Relaxed structures: amorphous Sn41Al26In18Zn15 oxide

A learned potential made each cell by melting and quenching, and DFT then relaxed it at 0 K.

A cell of the glass, with its volume free (Al10In6O62Sn16Zn6), relaxed in r2SCAN+rVV10:
100
Lattice="10.5961 0 0 0 10.5961 0 0 0 10.5961" pbc="T T T"
O 2.24 6.858 0.193
O 8.903 7.764 0.191
O 3.194 1.468 0.375
O 5.724 2.724 0.351
Al 0.755 4.06 0.4
O 8.106 1.992 0.509
Zn 4.05 3.689 0.572
Sn 7.259 9.046 0.609
Sn 8.883 5.752 0.713
O 6.061 0.094 0.939
Al 5.457 6.267 0.96
O 1.809 9.388 0.967
O 0.286 1.007 1.324
O 9.704 3.969 1.364
In 10.391 9.576 1.352
O 7.022 5.619 1.598
Al 6.673 1.755 1.675
Sn 2.272 0.59 1.92
O 4.371 7.406 1.888
O 8.516 9.787 2.011
O 1.387 4.708 2.085
O 4.178 4.875 2.146
Sn 2.654 6.328 2.131
O 6.766 8.093 2.511
O 9.741 6.36 2.585
O 5.15 1.976 2.838
O 3.701 9.911 2.809
Al 5.119 8.786 2.942
O 2.419 2.215 3.079
O 7.561 1.724 3.219
Sn 10.21 4.396 3.271
O 1.548 7.583 3.305
In 7.446 6.246 3.629
Al 7.923 9.241 3.607
O 1.187 10.374 3.566
In 3.986 3.558 3.785
O 6.301 9.952 3.867
O 8.334 4.413 4.038
O 10.38 2.542 4.131
Al 10.478 7.212 4.15
Al 8.9 1.563 4.279
O 8.729 7.814 4.37
O 4.494 8.038 4.407
Sn 2.615 9.047 4.402
O 9.045 10.406 4.436
Sn 5.931 1.18 4.555
O 3.246 5.557 4.733
Sn 1.523 1.525 4.76
O 0.368 5.561 4.853
O 5.419 3.015 5.344
O 3.021 0.252 5.362
O 6.284 5.804 5.39
O 0.456 8.491 5.423
O 2.617 3.044 5.524
Zn 7.328 3.779 5.616
O 8.034 1.85 5.831
Al 10.065 9.923 5.763
Sn 4.514 6.74 5.928
Sn 1.887 4.8 6.111
O 0.264 0.862 6.172
O 3.011 8.244 6.326
O 5.661 0.261 6.372
O 8.76 4.442 6.927
Zn 9.802 2.412 7.034
Zn 1.279 7.922 7.091
O 9.03 9.671 7.135
Zn 4.657 3.245 7.224
In 3.717 0.023 7.277
O 0.669 3.67 7.338
O 3.718 5.13 7.291
O 5.794 7.389 7.442
In 7.475 0.414 7.483
In 7.18 5.821 7.571
O 1.36 6.06 7.668
O 6.313 3.951 7.917
O 8.987 6.895 7.916
Sn 10.115 5.187 8.198
O 3.752 1.939 8.347
O 8.851 1.874 8.627
O 2.068 10.468 8.628
O 6.32 1.424 8.792
O 3.652 7.642 8.811
O 0.59 8.245 8.848
Al 5.454 8.279 8.937
Sn 9.229 8.657 8.864
O 7.206 9.236 9.055
Zn 1.963 1.893 9.213
Sn 3.079 5.743 9.216
O 4.577 9.824 9.156
Sn 7.314 3.04 9.471
O 8.098 4.909 9.615
Sn 2.292 8.798 9.751
Sn 4.884 0.999 10.035
O 0.365 2.627 9.971
O 2.402 4.085 10.135
O 0.011 5.468 10.108
O 9.568 10.249 10.087
O 4.794 5.347 10.187
Al 9.709 1.445 10.441
O 6.006 7.627 10.49

A cell of the glass, with its volume free (Al10In8O62Sn15Zn5), relaxed in r2SCAN+rVV10:
100
Lattice="10.7385 0 0 0 10.7385 0 0 0 10.7385" pbc="T T T"
O 10.27 0.114 0.003
O 7.168 2.803 0.122
O 7.369 10.323 0.098
Zn 6.923 6.272 0.208
O 8.607 5.223 0.256
Al 9.854 6.444 0.25
O 4.208 9.734 0.346
O 3.349 6.796 0.384
O 0.419 2.41 0.646
O 1.164 8.643 0.569
Al 10.232 9.24 0.707
O 4.36 3.369 0.762
Al 5.928 9.683 0.947
Al 5.74 2.126 1.093
In 2.386 2.632 1.117
Al 1.645 6.708 1.09
Al 10.504 0.972 1.633
Sn 8.157 3.738 1.62
Sn 2.627 9.568 1.587
In 4.242 5.429 1.665
O 2.064 4.915 1.764
O 10.646 6.612 1.819
O 5.671 0.579 1.864
O 6.207 6.068 1.951
O 1.501 0.463 2.194
O 9.156 2.061 2.349
O 9.83 10.053 2.251
O 6.368 3.161 2.455
O 6.093 8.897 2.537
O 2.357 7.766 2.602
Al 6.725 7.343 3.051
O 2.872 2.602 3.172
O 8.559 4.915 3.152
O 8.452 7.765 3.151
O 3.689 9.98 3.255
O 3.973 5.011 3.685
Sn 9.922 6.345 3.668
Sn 1.989 4.338 3.822
Sn 5.636 10.561 3.755
O 0.12 3.62 3.905
In 5.055 3.295 4.079
Sn 9.079 9.566 4.056
In 2.618 0.718 4.236
O 7.567 0.206 4.321
Sn 9.371 2.413 4.367
O 1.087 6.04 4.402
O 6.305 6.757 4.616
Sn 1.933 7.918 4.555
O 10.583 8.171 4.608
O 10.154 0.506 4.741
O 4.734 1.39 4.698
Zn 7.351 5.2 4.836
O 7.62 3.151 4.975
O 1.957 9.705 5.443
O 9.068 5.986 5.496
O 5.481 9.649 5.528
O 3.413 7.102 5.591
O 1.591 1.704 5.709
O 2.656 4.099 5.818
Zn 5.244 7.839 5.784
O 8.491 9.01 5.939
O 5.59 4.249 5.976
Al 0.141 0.923 6.312
O 9.783 2.36 6.421
Al 6.895 3.163 6.587
Sn 3.88 5.447 6.705
Sn 9.529 7.482 6.722
In 6.979 10.462 6.689
Sn 2.649 2.551 7.175
O 5.286 6.749 7.446
Zn 1.83 9.457 7.393
O 3.62 0.897 7.5
O 6.755 1.706 7.489
O 0.519 7.923 7.607
O 7.838 4.226 7.653
O 0.586 0.24 7.849
O 10.449 5.552 7.785
Sn 9.822 3.722 7.887
O 3.954 3.8 8.023
Zn 6.899 5.857 8.072
O 2.731 6.187 8.225
O 8.136 7.334 8.205
O 1.067 3.021 8.346
O 8.466 10.365 8.284
Al 1.051 6.456 8.521
O 5.85 9.744 8.458
O 3.125 9.055 8.72
Sn 4.122 0.002 9.195
O 9.451 2.334 9.248
In 4.26 7.38 9.329
In 7.662 1.222 9.444
Sn 7.603 8.919 9.376
In 5.232 3.474 9.523
Sn 0.548 1.377 9.55
O 5.748 5.429 9.67
O 5.368 1.44 10.025
O 2.513 1.131 10.157
O 0.688 6.261 10.229
O 6.162 8.02 10.518
O 9.168 8.064 10.659

A cell of the glass, with its volume free (Al10In6O62Sn16Zn6), relaxed in r2SCAN+rVV10:
100
Lattice="10.6596 0 0 0 10.6596 0 0 0 10.6596" pbc="T T T"
O 2.024 3.338 0.096
O 10.657 5.738 0.083
O 2.542 5.718 0.275
O 5.752 2.009 0.743
O 3.526 8.966 0.683
O 1.183 0.484 0.842
O 10.262 3.366 0.921
O 9.086 8.592 0.877
Al 1.024 4.585 1.038
O 7.689 3.73 1.061
Zn 3.734 6.937 1.111
O 5.418 5.963 1.244
Al 8.466 6.929 1.187
Zn 10.017 1.444 1.308
Sn 2.587 1.855 1.328
Sn 5.663 3.983 1.293
O 6.394 10.183 1.27
Zn 10.649 9.484 1.691
Al 5.563 0.856 2.043
O 3.801 3.521 1.998
O 7.169 7.698 2.07
Al 7.759 9.351 2.084
O 8.929 0.028 2.336
O 3.856 0.658 2.36
O 9.221 5.828 2.385
O 1.335 5.187 2.735
In 3.07 9.419 2.679
In 8.406 3.948 3.045
Zn 5.789 6.718 3.022
O 3.857 7.433 3.003
O 1.548 2.543 3.057
O 1.09 9.723 3.162
O 9.518 2.164 3.435
O 6.283 4.03 3.367
O 6.351 1.322 3.525
Sn 2.839 4.064 3.709
O 7.318 9.549 3.941
Sn 10.513 6.122 3.976
O 9.533 7.998 3.973
Sn 8.211 0.751 4.138
O 1.342 7.42 4.48
Al 0.141 9.179 4.52
O 3.809 2.457 4.553
O 9.801 4.348 4.616
O 6.821 6.691 4.614
Al 3.144 7.392 4.666
Al 7.881 8.08 4.725
O 3.49 9.256 4.723
O 3.692 5.607 4.821
Sn 0.368 2.635 4.857
Sn 5.726 2.691 4.982
O 9.723 10.572 5.048
In 3.333 0.465 5.544
O 7.644 2.427 5.506
O 1.799 4.037 5.515
O 1.393 1.067 5.729
O 10.331 6.409 6.038
Zn 6.124 5.866 6.119
O 0.641 9.193 6.22
O 5.33 4.085 6.344
O 5.082 1.231 6.462
O 2.791 7.361 6.475
Al 1.017 7.512 6.475
O 8.215 8.15 6.457
O 5.623 9.005 6.632
O 10.14 2.306 6.676
Sn 3.4 4.695 6.781
Sn 10.427 0.279 6.95
In 8.511 3.473 7.175
O 8.449 0.262 7.551
O 7.437 5.566 7.557
O 4.758 6.207 7.604
Sn 9.124 6.714 7.67
Sn 4.175 8.21 7.704
Sn 7.204 9.403 7.771
O 3.281 10.273 7.86
O 0.322 7.424 8.148
O 3.456 3.037 8.209
Sn 4.391 1.256 8.366
O 9.754 4.83 8.369
O 2.323 5.244 8.442
O 0.389 10.361 8.78
O 8.613 8.425 8.925
O 6.006 0.169 9.063
O 7.904 3.046 9.13
O 2.789 8.098 9.128
O 5.749 8.1 9.195
In 6.097 5.957 9.321
Sn 1.369 6.746 9.641
Al 3.157 4.202 9.669
Sn 2.129 9.972 9.835
Al 9.745 9.445 9.879
O 4.935 4.314 9.987
O 3.407 0.912 10.165
In 7.372 1.35 10.164
Sn 9.073 4.344 10.244
O 9.126 0.396 10.425
O 7.956 6.06 10.369
O 0.708 8.636 10.583
Zn 5.322 9.322 10.605

A cell of the glass, with its volume free (Al9In7O60Sn15Zn6), relaxed in r2SCAN+rVV10:
97
Lattice="10.5617 0 0 0 10.5617 0 0 0 10.5617" pbc="T T T"
O 9.132 1.477 0.103
O 5.925 4.819 0.079
Sn 5.329 10.215 0.117
O 6.645 1.09 0.342
O 4.29 7.001 0.432
O 8.906 8.217 0.402
O 0.443 3.543 0.738
O 2.253 1.58 0.866
O 0.317 6.032 1.105
Sn 0.249 8.058 1.254
Sn 9.301 4.673 1.515
O 6.13 8.982 1.515
O 0.294 10.137 1.531
O 4.58 3.289 1.583
Sn 2.532 3.431 1.615
O 2.252 8.273 1.725
Sn 8.058 1.297 1.775
O 7.733 3.361 1.804
O 4.314 0.068 1.874
O 7.763 5.983 2.104
Sn 7.819 8.077 2.113
Zn 3.376 6.713 2.176
In 2.291 10.45 2.246
Sn 6.05 4.567 2.286
O 8.418 10.026 2.574
O 2.501 5.037 2.849
O 5.14 6.225 2.934
O 9.747 7.913 3.012
O 6.556 1.21 3.169
O 9.684 1.545 3.181
Al 10.061 10.309 3.279
O 1.916 2.43 3.415
O 9.891 4.444 3.416
Sn 5.479 10.067 3.43
O 1.136 9.796 3.938
Zn 10.076 6.201 4.03
O 6.783 8.371 3.987
O 4.105 8.557 4.031
O 6.05 3.797 4.176
O 3.637 0.405 4.446
Sn 0.113 2.862 4.394
O 1.355 6.985 4.401
Al 2.182 5.466 4.546
Sn 5.282 7.033 4.781
Al 2.707 1.809 4.898
In 7.237 2.187 4.876
Al 0.425 8.458 4.995
O 9.633 9.959 5.212
O 3.727 5.703 5.35
Zn 7.839 9.315 5.437
O 6.359 0.09 5.533
O 9.654 7.265 5.539
O 1.074 4.391 5.555
O 9.135 2.626 5.712
O 1.142 1.616 5.758
O 3.502 3.021 5.821
Sn 3.308 9.402 5.762
O 6.332 5.847 5.947
Sn 5.104 4.249 6.04
O 1.551 8.745 6.436
O 4.756 8.193 6.484
O 6.155 2.597 6.607
In 10.078 0.783 6.91
Al 8.646 6.984 6.912
O 7.4 8.187 6.934
O 3.825 0.237 7.138
Zn 9.753 4.044 7.284
In 2.232 3.699 7.401
O 8.379 5.324 7.434
Sn 5.943 0.738 7.458
Al 5.918 8.033 7.813
O 7.918 0.688 7.919
In 1.126 7.19 7.902
O 4.204 4.382 7.971
O 9.713 7.61 8.113
O 9.912 2.489 8.35
O 0.849 5.044 8.375
O 3.125 7.026 8.492
O 2.07 2.069 8.649
Al 3.309 0.887 8.709
O 6.034 6.536 8.744
O 0.116 10.504 8.721
O 5.826 9.507 8.805
O 4.912 1.518 9.08
Al 8.394 1.919 9.113
O 7.185 3.16 9.113
Sn 7.427 5.112 9.204
Zn 9.612 9.065 9.346
Sn 4.252 5.634 9.55
O 0.905 8.046 9.888
O 3.385 10.183 9.939
O 9.183 4.999 10.103
In 0.588 1.508 10.151
Al 0.76 4.984 10.21
In 2.891 8.257 10.207
Zn 5.622 2.776 10.42
O 2.589 4.712 10.461

A cell of the glass, with its volume free (Al11In7O64Sn16Zn5), relaxed in r2SCAN+rVV10:
103
Lattice="10.8082 0 0 0 10.8082 0 0 0 10.8082" pbc="T T T"
O 4.434 4.68 0.184
O 7.087 6.158 0.51
O 10.741 9.594 0.624
Sn 0.401 7.649 0.866
O 4.889 7.803 1.047
O 8.232 1.06 1.114
O 7.434 8.631 1.146
O 2.197 3.159 1.25
O 3.59 10.067 1.161
Sn 10.262 0.666 1.258
O 6.29 3.249 1.289
Al 7.186 10.42 1.258
In 3.193 1.25 1.413
O 2.233 7.219 1.352
Al 8.073 2.946 1.73
Al 6.35 7.126 1.882
O 1.291 0.74 2.146
Sn 4.654 4.176 2.221
O 9.644 7.527 2.277
O 10.054 2.419 2.413
O 0.539 5.582 2.483
O 5.932 10.695 2.47
Sn 4.511 9.1 2.724
Sn 1.04 3.696 2.755
O 5.706 5.704 2.827
O 4.436 2.239 2.851
O 8.263 4.337 2.935
O 9.352 10.431 2.905
O 2.964 4.885 3.045
Al 2.201 6.556 3.024
Zn 9.472 5.779 3.185
O 0.942 8.873 3.188
O 6.169 8.123 3.391
Al 10.011 8.833 3.371
Al 5.818 1.305 3.513
O 7.42 2.09 3.502
Al 1.52 10.47 3.516
O 3.445 7.744 3.677
O 3.266 10.533 3.837
Sn 9.334 1.209 4.186
Al 7.691 3.762 4.594
O 0.405 0.476 4.673
O 1.187 3.466 4.727
Zn 5.917 6.622 4.706
O 1.872 6.453 4.821
O 5.537 0.695 5.142
O 9.244 2.951 5.126
O 9.847 8.474 5.063
O 9.94 5.64 5.154
Zn 2.715 4.705 5.279
O 4.323 3.819 5.37
O 7.17 5.273 5.355
Al 3.243 7.684 5.487
Al 3.984 10.754 5.454
O 8.332 0.134 5.566
O 4.275 9.127 5.932
O 6.845 2.954 6.049
Sn 0.306 7.08 6.014
O 7.17 7.812 6.143
Sn 10.603 3.984 6.216
O 4.506 6.602 6.171
O 2.901 0.922 6.4
O 1.851 8.31 6.541
Sn 8.644 9.075 6.596
In 0.83 0.596 6.692
Sn 6.917 1.095 6.7
Sn 5.139 3.684 7.099
O 1.045 5.403 7.059
In 7.935 5.966 7.153
O 0.071 2.37 7.349
In 5.472 8.14 7.438
O 9.67 7.369 7.473
O 10.151 10.115 7.458
O 6.967 10.01 7.64
O 5.348 1.762 7.819
O 9.352 4.562 7.87
O 3.282 3.313 8.15
Zn 2.559 8.718 8.342
Sn 3.467 1.17 8.356
O 8.06 1.404 8.445
O 6.292 4.604 8.472
O 4.205 10.143 8.519
O 1.682 10.77 8.566
O 7.091 7.245 8.724
In 0.242 5.75 8.991
In 9.593 2.741 9.125
O 4.151 7.703 9.11
Al 7.567 10.709 9.193
Sn 10.8 9.931 9.375
O 1.007 8.173 9.548
O 8.769 9.474 9.638
O 0.477 3.77 9.824
O 2.187 5.689 9.836
Sn 2.49 3.746 10.03
O 10.441 1.017 10.126
O 3.346 1.84 10.245
Sn 8.121 7.644 10.34
In 4.681 9.349 10.352
Sn 6.541 4.414 10.453
O 9.858 6.662 10.503
O 6.387 10.568 10.468
O 8.381 3.564 10.749
Zn 3.611 6.616 10.725

A cell of the glass, with its volume free (Al9In7O60Sn15Zn6), relaxed in r2SCAN+rVV10:
97
Lattice="10.7691 0 0 0 10.7691 0 0 0 10.7691" pbc="T T T"
O 0.346 4.899 0.168
O 3.3 6.928 0.178
O 5.185 3.689 0.462
In 9.575 8.331 0.481
O 0.879 1.811 0.572
Zn 4.815 8.062 0.603
Sn 9.686 1.295 0.708
Al 6.919 2.842 0.654
O 7.673 0.259 1.148
O 0.71 7.523 1.14
Sn 1.728 3.54 1.214
O 8.952 6.349 1.215
In 2.312 0.464 1.317
O 6.133 6.815 1.461
O 8.594 2.74 1.621
Al 10.556 5.739 1.727
O 5.992 2.205 2.126
O 3.193 4.73 2.123
O 5.476 9.392 2.07
O 3.084 2.255 2.165
Al 4.556 3.354 2.188
O 8.77 8.878 2.403
O 0.169 3.986 2.507
O 2.219 9.598 2.488
O 10.342 0.824 2.664
Al 1.198 8.001 2.848
Sn 6.956 8.02 2.841
Sn 6.461 0.432 2.873
O 0.132 6.514 3.282
O 2.768 7.352 3.345
Sn 9.612 2.679 3.443
O 5.341 4.398 3.485
Sn 3.844 5.758 3.721
In 3.862 9.202 3.713
Sn 9.34 10.229 3.803
O 4.762 0.485 3.954
O 8.084 1.186 3.952
O 0.247 9.021 4.036
O 5.207 7.403 4.063
O 7.065 9.653 4.219
O 8.615 4.171 4.307
O 7.732 6.911 4.289
Zn 9.431 5.943 4.36
In 6.764 3.714 5.065
O 10.535 2.198 5.165
O 3.497 5.189 5.603
O 3.305 9.925 5.596
Sn 6.324 7.012 5.749
Sn 4.269 0.957 5.849
O 5.097 2.86 5.846
O 9.342 9.87 5.802
Sn 0.074 8.299 5.885
O 1.971 7.602 6.049
O 9.83 6.682 6.143
O 2.811 2.253 6.459
O 6.924 5.283 6.5
In 7.402 10.179 6.456
O 7.732 2.318 6.661
O 4.626 7.416 6.753
Sn 9.669 2.491 6.89
Al 3.822 3.735 6.898
Al 3.094 6.491 6.893
Al 2.597 9.112 7.04
O 5.723 0.375 7.084
O 7.115 8.212 7.12
O 0.861 9.638 7.146
Zn 1.707 1.108 7.429
Zn 8.641 5.852 7.376
O 9.866 4.225 7.798
O 10.738 1.251 7.974
Zn 6.383 2.116 8.02
O 3.151 5.094 7.961
O 3.127 10.629 7.959
O 4.723 3.086 8.425
O 2.824 7.866 8.376
Zn 5.562 7.983 8.384
O 8.137 10.514 8.48
In 10.198 10.101 8.633
O 8.791 6.117 9.259
O 10.691 8.128 9.356
O 5.693 6.423 9.515
Al 3.677 10.365 9.566
O 5.202 9.436 9.742
O 9.25 2.315 9.807
Sn 9.516 4.275 9.811
In 3.999 5.264 9.877
O 6.411 1.645 10.016
Al 4.359 2.555 10.077
Sn 1.746 7.86 10.115
Sn 7.008 10.389 10.133
O 2.828 3.564 10.292
O 7.606 8.443 10.489
O 2.357 9.698 10.495
O 3.843 0.982 10.571
O 7.588 4.287 10.589
Sn 7.33 6.298 10.663
O 10.071 10.309 10.704
